Relaxed structures from a DFT study of the gas-phase oxidative addition Cu(hfac) + SiH4 → CuH(SiH3)(hfac); hfac: hexafluoroacetylacetonate

They can include metastable forms and fragments. Learned potentials proposed many of the starting structures.

A free molecule (5 C, 1 Cu, 6 F, 5 H, 2 O and 1 Si atoms, triplet), relaxed in ωB97X-D3(BJ):
20
pbc="F F F"
Cu -0.085 0.885 1.556
H -0.73 0.973 2.95
O 0.478 1.257 -0.286
C 0.21 0.535 -1.281
C -0.502 -0.669 -1.307
H -0.646 -1.181 -2.254
C -1.032 -1.231 -0.135
O -0.972 -0.792 1.039
C -1.816 -2.562 -0.241
F -1.805 -3.07 -1.485
F -3.095 -2.366 0.113
F -1.286 -3.477 0.582
C 0.772 1.099 -2.607
F 0.289 2.331 -2.823
F 2.11 1.179 -2.538
F 0.458 0.34 -3.668
Si 1.829 1.305 3.085
H 1.102 2.178 2.04
H 3.281 1.506 2.821
H 1.439 1.758 4.437
